Relaxed structures from a DFT study of these cases:
- the reaction Mn(PMe3)* + PMe3(g) → Mn(PMe3)2* at a top Mn atom (originally bonded to 5 Cl) on MnCl2(10-14)
- the reaction Mn(PMe3)2* + 2 Cl* → Mn vacancy + MnCl2(PMe3)2(g) at a top Mn atom (originally bonded to 5 Cl) on MnCl2(10-14)
- the reaction Mn* + 2 Cl* → Mn vacancy + MnCl2(g) at a top Mn atom (originally bonded to 5 Cl) on MnCl2(10-14)
- the reaction Mn* + 2 Cl* + 2 PMe3(g) → Mn vacancy + MnCl2(PMe3)2(g) at a top Mn atom (originally bonded to 5 Cl) on MnCl2(10-14)
- the etch reaction MnCl2(s) + 2 PMe3(g) → MnCl2(PMe3)2(g) of bulk MnCl2 (R-3m)
- a top Mn atom (originally bonded to 5 Cl) carrying 1 PMe3 on MnCl2(10-14)
- a top Mn atom (originally bonded to 5 Cl) carrying 2 PMe3 on MnCl2(10-14)

They can include metastable forms and reference structures, such as a clean host or a free molecule. Learned potentials proposed many of the starting structures, and made any amorphous part.

A slab (C6Cl48H18Mn24P2, net moment 120 μB), relaxed in r2SCAN+rVV10 with the first 18 atoms held:
98
Lattice="13.1473 0 0 5.2802 12.0403 0 0 0 27.5" pbc="T T F"
Cl 13.055 0.14 6
Cl 2.979 2.147 6
Cl 6.051 4.154 6
Cl 9.121 6.161 6
Cl 12.193 8.168 6
Cl 15.264 10.174 6
Cl 8.175 0.903 6.336
Cl 11.246 2.909 6.336
Cl 14.317 4.916 6.336
Cl 4.241 6.923 6.336
Cl 7.312 8.93 6.336
Cl 10.383 10.937 6.336
Mn 10.707 0.38 6.488
Mn 13.779 2.386 6.488
Mn 3.703 4.393 6.488
Mn 6.774 6.4 6.488
Mn 9.845 8.407 6.488
Mn 12.916 10.414 6.488
Cl 11.676 5.603 8.689
Mn 8.003 1.124 8.83
Mn 11.103 3.098 8.82
Mn 14.204 5.157 8.814
Mn 10.21 11.175 8.833
Cl 10.515 0.659 8.941
Cl 5.543 1.593 8.889
Cl 13.592 2.69 8.934
Cl 8.63 3.594 8.876
Cl 3.518 4.679 8.93
Cl 6.593 6.681 8.919
Mn 4.089 7.195 8.852
Cl 14.731 7.594 8.929
Cl 9.662 8.676 8.917
Mn 7.129 9.192 8.854
Cl 4.66 9.607 8.909
Cl 12.735 10.69 8.924
Cl 7.765 11.608 8.884
Mn 11.576 5.774 11.088
Cl 6.046 4.181 11.35
Cl 13.126 0.129 11.375
Cl 7.946 1.253 11.393
Cl 2.979 2.171 11.446
Cl 11.026 3.39 11.401
Mn 8.525 3.651 11.396
Cl 13.977 5.284 11.399
Cl 9.121 6.223 11.392
Cl 4.025 7.243 11.391
Cl 12.097 8.149 11.448
Cl 7.107 9.21 11.399
Cl 10.187 11.262 11.361
Mn 5.442 1.645 11.456
Mn 14.76 7.714 11.519
Mn 4.582 9.857 11.539
Cl 15.184 10.13 11.546
Mn 7.605 11.694 11.51
Mn 5.656 4.397 13.743
Mn 8.574 6.392 13.719
Cl 10.601 0.815 13.826
Mn 12.234 8.659 13.805
Mn 2.736 2.203 13.906
Cl 8.378 3.975 13.922
Cl 4.47 9.719 13.941
Cl 7.933 11.803 13.942
Cl 5.436 1.942 13.978
Cl 14.439 7.767 14.039
Mn 15.276 10.512 14.183
Cl 3.361 4.55 14.31
Cl 12.76 10.836 14.307
Cl 6.359 6.656 14.375
Cl 10.422 7.418 14.79
Cl 13.746 2.421 14.941
H 10.877 3.971 15.32
Mn 12.131 0.56 15.66
H 7.013 9.752 15.744
H 8.739 1.884 15.925
C 11.032 3.983 16.398
H 2.878 0.274 16.57
H 12.05 4.328 16.584
H 5.624 9.106 16.619
Cl 15.728 10.766 16.56
C 6.505 9.741 16.708
H 10.318 4.668 16.862
C 9.042 1.992 16.967
P 10.835 2.29 17.04
P 5.982 11.429 17.133
H 8.489 2.814 17.428
C 2.268 0.26 17.473
H 8.818 1.055 17.477
H 7.174 9.346 17.477
H 2.058 1.29 17.765
H 8.102 11.8 18.27
C 11.131 2.503 18.831
H 17.515 10.663 18.758
C 5.302 11.22 18.815
H 12.177 2.759 19.006
H 10.5 3.295 19.24
H 12.967 0.157 19.254
H 10.907 1.569 19.348
H 6.012 10.687 19.452

A slab (C6Cl48H18Mn24P2, net moment 120 μB), relaxed in r2SCAN+rVV10 with the first 18 atoms held:
98
Lattice="13.1473 0 0 5.2802 12.0403 0 0 0 27.5" pbc="T T F"
Cl 13.055 0.14 6
Cl 2.979 2.147 6
Cl 6.051 4.154 6
Cl 9.121 6.161 6
Cl 12.193 8.168 6
Cl 15.264 10.174 6
Cl 8.175 0.903 6.336
Cl 11.246 2.909 6.336
Cl 14.317 4.916 6.336
Cl 4.241 6.923 6.336
Cl 7.312 8.93 6.336
Cl 10.383 10.937 6.336
Mn 10.707 0.38 6.488
Mn 13.779 2.386 6.488
Mn 3.703 4.393 6.488
Mn 6.774 6.4 6.488
Mn 9.845 8.407 6.488
Mn 12.916 10.414 6.488
Cl 11.674 5.599 8.69
Mn 8.009 1.121 8.829
Mn 11.106 3.093 8.818
Mn 14.207 5.159 8.817
Mn 10.213 11.174 8.831
Cl 10.519 0.655 8.942
Cl 5.548 1.592 8.887
Cl 13.595 2.691 8.934
Cl 8.633 3.592 8.876
Cl 3.521 4.677 8.929
Cl 6.591 6.681 8.919
Mn 4.087 7.195 8.853
Cl 14.73 7.597 8.931
Cl 9.663 8.677 8.918
Mn 7.13 9.191 8.853
Cl 4.661 9.606 8.909
Cl 12.738 10.689 8.925
Cl 7.769 11.606 8.884
Mn 11.586 5.782 11.09
Cl 6.052 4.183 11.348
Cl 13.13 0.132 11.374
Cl 7.953 1.258 11.391
Cl 2.987 2.17 11.443
Cl 11.036 3.397 11.396
Mn 8.533 3.658 11.397
Cl 13.986 5.288 11.402
Cl 9.132 6.227 11.391
Cl 4.029 7.244 11.391
Cl 12.104 8.158 11.449
Cl 7.109 9.211 11.398
Cl 10.195 11.266 11.36
Mn 5.448 1.649 11.453
Mn 14.766 7.718 11.521
Mn 4.584 9.859 11.54
Cl 15.186 10.134 11.546
Mn 7.609 11.693 11.512
Mn 5.665 4.402 13.743
Mn 8.58 6.394 13.717
Cl 10.617 0.821 13.822
Mn 12.234 8.672 13.806
Mn 2.742 2.203 13.904
Cl 8.385 3.977 13.919
Cl 4.473 9.717 13.941
Cl 7.94 11.803 13.939
Cl 5.443 1.945 13.974
Cl 14.438 7.773 14.039
Mn 15.284 10.52 14.184
Cl 3.369 4.551 14.308
Cl 12.769 10.848 14.306
Cl 6.367 6.66 14.381
Cl 10.421 7.429 14.79
Cl 13.754 2.421 14.944
H 10.881 3.972 15.319
Mn 12.138 0.565 15.666
H 7.009 9.75 15.75
H 8.743 1.881 15.918
C 11.033 3.984 16.399
H 2.886 0.266 16.568
H 12.05 4.329 16.587
H 5.619 9.111 16.628
Cl 15.736 10.771 16.558
C 6.503 9.742 16.715
H 10.317 4.669 16.86
C 9.043 1.99 16.961
P 10.836 2.291 17.039
P 5.986 11.434 17.135
H 8.488 2.811 17.42
C 2.276 0.26 17.471
H 8.82 1.053 17.471
H 7.171 9.347 17.483
H 2.071 1.292 17.758
H 8.107 11.801 18.271
C 11.127 2.502 18.83
H 17.518 10.681 18.767
C 5.309 11.232 18.82
H 12.171 2.763 19.008
H 10.492 3.292 19.239
H 12.981 0.171 19.258
H 10.906 1.567 19.346
H 6.017 10.696 19.456

A slab (C6Cl48H18Mn24P2, net moment 120 μB), relaxed in r2SCAN+rVV10 with the first 18 atoms held:
98
Lattice="13.1473 0 0 5.2802 12.0403 0 0 0 27.5" pbc="T T F"
Cl 13.055 0.14 6
Cl 2.979 2.147 6
Cl 6.051 4.154 6
Cl 9.121 6.161 6
Cl 12.193 8.168 6
Cl 15.264 10.174 6
Cl 8.175 0.903 6.336
Cl 11.246 2.909 6.336
Cl 14.317 4.916 6.336
Cl 4.241 6.923 6.336
Cl 7.312 8.93 6.336
Cl 10.383 10.937 6.336
Mn 10.707 0.38 6.488
Mn 13.779 2.386 6.488
Mn 3.703 4.393 6.488
Mn 6.774 6.4 6.488
Mn 9.845 8.407 6.488
Mn 12.916 10.414 6.488
Cl 11.672 5.599 8.691
Mn 8.001 1.119 8.831
Mn 11.101 3.094 8.818
Mn 14.204 5.156 8.816
Mn 10.211 11.176 8.833
Cl 10.514 0.656 8.942
Cl 5.542 1.593 8.885
Cl 13.59 2.689 8.935
Cl 8.628 3.591 8.875
Cl 3.516 4.678 8.93
Cl 6.588 6.682 8.919
Mn 4.084 7.194 8.852
Cl 14.726 7.594 8.929
Cl 9.662 8.676 8.917
Mn 7.129 9.191 8.853
Cl 4.659 9.605 8.908
Cl 12.735 10.687 8.925
Cl 7.765 11.607 8.885
Mn 11.577 5.778 11.09
Cl 6.043 4.182 11.348
Cl 13.126 0.13 11.379
Cl 7.946 1.259 11.393
Cl 2.976 2.168 11.448
Cl 11.026 3.394 11.4
Mn 8.525 3.659 11.396
Cl 13.976 5.286 11.401
Cl 9.122 6.227 11.392
Cl 4.02 7.245 11.39
Cl 12.097 8.154 11.448
Cl 7.104 9.207 11.398
Cl 10.191 11.263 11.359
Mn 5.436 1.648 11.45
Mn 14.755 7.718 11.52
Mn 4.581 9.856 11.538
Cl 15.182 10.133 11.541
Mn 7.604 11.689 11.511
Mn 5.655 4.404 13.742
Mn 8.577 6.4 13.718
Cl 10.614 0.816 13.819
Mn 12.23 8.681 13.802
Mn 2.746 2.194 13.91
Cl 8.371 3.981 13.919
Cl 4.466 9.716 13.939
Cl 7.939 11.79 13.936
Cl 5.431 1.942 13.976
Cl 14.429 7.776 14.04
Mn 15.276 10.515 14.177
Cl 3.364 4.551 14.311
Cl 12.767 10.855 14.306
Cl 6.359 6.665 14.365
Cl 10.411 7.45 14.79
Cl 13.761 2.4 14.957
H 10.896 3.951 15.289
Mn 12.134 0.543 15.663
H 7 9.721 15.745
H 8.749 1.856 15.895
C 11.041 3.971 16.369
H 2.882 0.241 16.564
H 12.058 4.313 16.562
H 5.611 9.085 16.626
Cl 15.726 10.761 16.554
C 6.496 9.715 16.712
H 10.325 4.661 16.821
C 9.039 1.988 16.937
P 10.833 2.284 17.024
P 5.983 11.407 17.132
H 8.483 2.822 17.371
C 2.277 0.227 17.47
H 8.806 1.065 17.468
H 7.165 9.317 17.478
H 2.075 1.257 17.769
H 8.11 11.758 18.262
C 11.115 2.512 18.815
H 17.516 10.649 18.762
C 5.303 11.206 18.816
H 12.16 2.766 18.998
H 10.483 3.311 19.211
H 12.967 0.145 19.25
H 10.882 1.585 19.34
H 6.013 10.676 19.456

A slab (C6Cl48H18Mn24P2, net moment 120 μB), relaxed in r2SCAN+rVV10 with the first 18 atoms held:
98
Lattice="13.1473 0 0 5.2802 12.0403 0 0 0 27.5" pbc="T T F"
Cl 13.055 0.14 6
Cl 2.979 2.147 6
Cl 6.051 4.154 6
Cl 9.121 6.161 6
Cl 12.193 8.168 6
Cl 15.264 10.174 6
Cl 8.175 0.903 6.336
Cl 11.246 2.909 6.336
Cl 14.317 4.916 6.336
Cl 4.241 6.923 6.336
Cl 7.312 8.93 6.336
Cl 10.383 10.937 6.336
Mn 10.707 0.38 6.488
Mn 13.779 2.386 6.488
Mn 3.703 4.393 6.488
Mn 6.774 6.4 6.488
Mn 9.845 8.407 6.488
Mn 12.916 10.414 6.488
Cl 5.534 1.607 8.717
Mn 8.047 1.116 8.818
Mn 11.119 3.135 8.832
Mn 14.174 5.168 8.835
Mn 10.208 11.134 8.809
Cl 10.523 0.66 8.942
Cl 13.61 2.676 8.929
Cl 8.605 3.574 8.881
Cl 3.52 4.676 8.926
Cl 11.678 5.589 8.873
Cl 6.582 6.671 8.92
Mn 4.078 7.2 8.855
Cl 14.74 7.602 8.897
Cl 9.658 8.674 8.922
Mn 7.123 9.177 8.851
Cl 4.67 9.62 8.913
Cl 12.729 10.705 8.928
Cl 7.774 11.617 8.889
Mn 5.377 1.738 11.127
Cl 10.2 11.372 11.337
Cl 13.174 0.155 11.441
Cl 7.819 1.284 11.401
Cl 11.024 3.257 11.39
Mn 8.579 3.665 11.399
Cl 14.095 5.265 11.404
Mn 11.636 5.705 11.412
Cl 9.079 6.153 11.372
Cl 4.019 7.258 11.388
Cl 12.157 8.173 11.381
Cl 7.12 9.207 11.387
Cl 3.002 2.24 11.545
Cl 5.992 4.157 11.456
Mn 14.722 7.757 11.489
Cl 15.222 10.164 11.507
Mn 7.628 11.642 11.491
Mn 4.588 9.861 11.554
Mn 6.059 4.574 13.823
Mn 9.022 6.502 13.779
Mn 12.082 8.493 13.813
Cl 10.567 0.72 13.891
Mn 2.439 2.081 13.914
Cl 11.445 5.867 13.92
Cl 4.485 9.699 13.949
Cl 7.995 11.788 13.946
Cl 8.406 3.892 13.956
Cl 14.47 7.793 14.007
Mn 15.22 10.378 14.173
Cl 12.755 10.718 14.278
Cl 6.666 6.749 14.406
Cl 9.742 8.672 14.456
Cl 4.43 3.213 14.828
Cl 13.621 2.479 15.04
H 7.051 9.746 15.698
Mn 12.005 0.392 15.759
H 10.709 3.907 15.784
H 8.647 1.759 15.902
H 2.848 0.283 16.573
H 5.702 9.04 16.588
Cl 15.725 10.573 16.587
C 6.562 9.705 16.67
C 10.851 3.758 16.854
C 8.867 1.699 16.967
H 11.866 4.073 17.095
P 5.984 11.361 17.14
P 10.644 1.99 17.225
H 8.618 0.693 17.304
H 10.132 4.367 17.407
H 7.261 9.322 17.417
C 2.238 0.249 17.475
H 8.271 2.436 17.511
H 1.995 1.271 17.768
H 8.089 11.806 18.27
H 17.568 10.506 18.773
C 5.343 11.084 18.829
C 10.795 1.926 19.044
H 12.996 0 19.306
H 11.803 2.212 19.346
H 10.601 0.908 19.386
H 6.08 10.546 19.429
H 10.079 2.603 19.516

A slab (C6Cl48H18Mn24P2, net moment 120 μB), relaxed in r2SCAN+rVV10 with the first 18 atoms held:
98
Lattice="13.1473 0 0 5.2802 12.0403 0 0 0 27.5" pbc="T T F"
Cl 13.055 0.14 6
Cl 2.979 2.147 6
Cl 6.051 4.154 6
Cl 9.121 6.161 6
Cl 12.193 8.168 6
Cl 15.264 10.174 6
Cl 8.175 0.903 6.336
Cl 11.246 2.909 6.336
Cl 14.317 4.916 6.336
Cl 4.241 6.923 6.336
Cl 7.312 8.93 6.336
Cl 10.383 10.937 6.336
Mn 10.707 0.38 6.488
Mn 13.779 2.386 6.488
Mn 3.703 4.393 6.488
Mn 6.774 6.4 6.488
Mn 9.845 8.407 6.488
Mn 12.916 10.414 6.488
Mn 8.016 1.133 8.829
Mn 11.088 3.151 8.796
Cl 8.591 3.595 8.827
Mn 14.171 5.156 8.831
Cl 11.684 5.615 8.827
Mn 4.089 7.158 8.845
Mn 7.144 9.182 8.829
Mn 10.233 11.168 8.84
Cl 10.523 0.663 8.932
Cl 5.535 1.58 8.934
Cl 13.593 2.67 8.932
Cl 3.51 4.659 8.931
Cl 6.586 6.671 8.916
Cl 14.758 7.606 8.937
Cl 9.669 8.687 8.915
Cl 4.658 9.598 8.901
Cl 12.753 10.696 8.93
Cl 7.767 11.628 8.889
Cl 10.979 3.314 11.317
Cl 9.086 6.211 11.326
Cl 7.131 9.206 11.345
Cl 7.993 1.267 11.388
Mn 8.492 3.733 11.351
Cl 6.008 4.133 11.414
Cl 14.057 5.231 11.389
Mn 11.598 5.76 11.352
Cl 4.045 7.227 11.394
Cl 12.223 8.195 11.411
Cl 10.186 11.236 11.382
Mn 7.633 11.705 11.448
Cl 13.104 0.072 11.452
Mn 5.485 1.612 11.501
Mn 14.745 7.67 11.506
Mn 4.644 9.75 11.475
Cl 3.03 2.093 11.788
Cl 15.295 10.106 11.787
H 10.859 0.619 13.024
H 13.475 2.355 13.025
H 10.191 2.092 13.747
H 12.386 3.546 13.752
Mn 8.913 6.471 13.754
Cl 8.445 3.951 13.91
Mn 5.91 4.361 13.855
Cl 11.413 5.891 13.903
Mn 12.049 8.38 13.853
Cl 7.827 11.555 13.942
C 10.669 1.139 13.963
C 13.075 2.733 13.966
Cl 4.694 9.572 13.971
Cl 5.694 1.761 14.053
Cl 14.518 7.542 14.057
Mn 3.254 1.979 14.387
Cl 6.596 6.63 14.369
Cl 9.699 8.644 14.405
Mn 15.288 9.87 14.4
Cl 12.899 10.513 14.423
Cl 3.621 4.417 14.471
H 9.992 0.558 14.593
H 13.878 3.125 14.592
P 12.216 1.414 14.873
Mn 5.734 11.448 15.23
H 11.078 3.13 16.135
Cl 2.201 1.642 16.447
C 11.663 2.245 16.393
Cl 15.932 10.669 16.485
H 6.094 8.024 16.767
H 8.577 9.606 16.835
H 11.049 1.557 16.973
H 12.535 2.541 16.977
P 6.344 10.345 17.363
H 4.623 8.675 17.502
C 5.711 8.655 17.569
C 8.134 10.198 17.636
H 8.579 11.193 17.613
H 6.016 8.244 18.534
H 8.342 9.723 18.597
H 0.865 0.212 18.815
C 5.735 11.242 18.822
H 17.795 11.297 18.775
H 6.035 10.733 19.741

A slab (C6Cl48H18Mn24P2, net moment 120 μB), relaxed in r2SCAN+rVV10 with the first 18 atoms held:
98
Lattice="13.1473 0 0 5.2802 12.0403 0 0 0 27.5" pbc="T T F"
Cl 13.055 0.14 6
Cl 2.979 2.147 6
Cl 6.051 4.154 6
Cl 9.121 6.161 6
Cl 12.193 8.168 6
Cl 15.264 10.174 6
Cl 8.175 0.903 6.336
Cl 11.246 2.909 6.336
Cl 14.317 4.916 6.336
Cl 4.241 6.923 6.336
Cl 7.312 8.93 6.336
Cl 10.383 10.937 6.336
Mn 10.707 0.38 6.488
Mn 13.779 2.386 6.488
Mn 3.703 4.393 6.488
Mn 6.774 6.4 6.488
Mn 9.845 8.407 6.488
Mn 12.916 10.414 6.488
Mn 8.006 1.13 8.83
Mn 11.099 3.119 8.813
Cl 8.615 3.584 8.846
Mn 14.175 5.113 8.808
Cl 11.688 5.582 8.848
Mn 4.116 7.174 8.833
Cl 14.756 7.581 8.842
Cl 10.511 0.649 8.93
Cl 5.549 1.593 8.91
Cl 13.6 2.643 8.927
Cl 3.529 4.68 8.927
Cl 6.6 6.694 8.923
Cl 9.656 8.701 8.923
Mn 7.147 9.207 8.854
Cl 4.667 9.604 8.905
Cl 12.727 10.695 8.928
Mn 10.205 11.192 8.854
Cl 7.746 11.637 8.912
Cl 9.132 6.196 11.333
Mn 14.714 7.601 11.338
Cl 7.968 1.262 11.411
Cl 11.007 3.252 11.359
Mn 8.529 3.707 11.373
Cl 6.071 4.193 11.361
Cl 14.086 5.198 11.35
Mn 11.623 5.671 11.378
Cl 4.029 7.288 11.404
Cl 12.201 8.157 11.388
Cl 7.104 9.262 11.415
Cl 15.193 10.104 11.444
Cl 10.155 11.284 11.4
Cl 13.028 0.087 11.458
Mn 5.453 1.667 11.496
Mn 4.661 9.783 11.52
Mn 7.573 11.814 11.516
Cl 3.043 2.189 11.552
H 10.816 0.263 13.578
H 10.8 1.998 13.726
Mn 5.93 4.478 13.791
Mn 8.974 6.452 13.754
Mn 12.058 8.302 13.818
Mn 15.127 9.867 13.834
Cl 8.455 3.948 13.926
Cl 11.457 5.822 13.928
Cl 14.494 7.532 13.927
Cl 5.5 1.974 14.017
Cl 13.686 2.659 13.963
Cl 7.786 11.778 13.983
Cl 17.44 9.855 14.101
C 10.514 1.079 14.238
Mn 2.952 2.495 14.163
Cl 3.644 4.823 14.297
Cl 9.763 8.666 14.346
H 9.433 1.078 14.394
Cl 6.68 6.73 14.373
Cl 12.977 10.479 14.557
Mn 0.785 0.684 15.489
P 11.423 1.016 15.814
H 11.485 3.412 15.957
H 5.924 8.738 16.368
H 8.56 9.965 16.399
H 15.893 10.866 16.492
Cl 2.566 1.993 16.575
C 11.017 2.63 16.556
H 9.937 2.789 16.575
H 9.392 0.081 16.806
C 15.739 11.89 16.841
C 5.7 9.272 17.292
C 8.283 10.466 17.327
P 6.518 10.901 17.268
H 4.618 9.393 17.354
H 8.872 11.379 17.409
H 11.414 2.684 17.571
H 16.082 11.943 17.875
H 6.045 8.681 18.144
H 8.492 9.808 18.173
C 6.21 11.543 18.951
H 1.479 0.436 19.078
H 18.294 11.748 19.086
H 6.53 10.827 19.71

A molecule (C6Cl2H18MnP2, net moment 5 μB), relaxed in r2SCAN+rVV10:
29
C6Cl2H18MnP2
Mn -0.293 -0.23 0.909
Cl 1.32 -0.203 2.517
Cl -2.508 -0.716 1.122
P -0.444 2.2 0.386
C -1.068 2.931 1.933
C 1.061 3.17 0.048
C -1.641 2.78 -0.859
H -0.366 2.705 2.735
H -2.025 2.469 2.178
H -1.191 4.012 1.841
H 0.855 4.242 0.065
H 1.467 2.899 -0.927
H 1.806 2.93 0.808
H -1.767 3.864 -0.816
H -2.599 2.294 -0.669
H -1.306 2.499 -1.857
P 0.463 -2.188 -0.431
C -0.464 -2.697 -1.915
C 0.23 -3.592 0.704
C 2.211 -2.337 -0.921
H -1.527 -2.707 -1.673
H -0.158 -3.688 -2.254
H -0.303 -1.978 -2.719
H -0.82 -3.636 0.997
H 0.524 -4.535 0.237
H 0.827 -3.422 1.6
H 2.441 -1.612 -1.702
H 2.834 -2.114 -0.054
H 2.439 -3.341 -1.285

A molecule (C6Cl2H18MnP2, net moment 3 μB), relaxed in r2SCAN+rVV10:
29
C6Cl2H18MnP2
Mn 0.002 0.003 -0.006
Cl 1.951 0.56 0.907
Cl -1.948 -0.555 -0.918
P -0.797 2.072 0.719
C -0.695 2.337 2.523
C 0.114 3.516 0.075
C -2.53 2.489 0.348
H 0.337 2.19 2.839
H -1.321 1.604 3.034
H -1.025 3.342 2.794
H -0.265 4.446 0.504
H 0.015 3.555 -1.01
H 1.169 3.401 0.321
H -2.783 3.476 0.742
H -3.185 1.737 0.786
H -2.684 2.471 -0.73
P 0.8 -2.069 -0.726
C 0.692 -2.353 -2.526
C -0.114 -3.504 -0.063
C 2.532 -2.487 -0.354
H -0.34 -2.204 -2.841
H 1.016 -3.363 -2.786
H 1.32 -1.629 -3.046
H -1.169 -3.391 -0.311
H 0.264 -4.44 -0.481
H -0.014 -3.529 1.022
H 3.188 -1.744 -0.806
H 2.689 -2.452 0.723
H 2.78 -3.48 -0.733
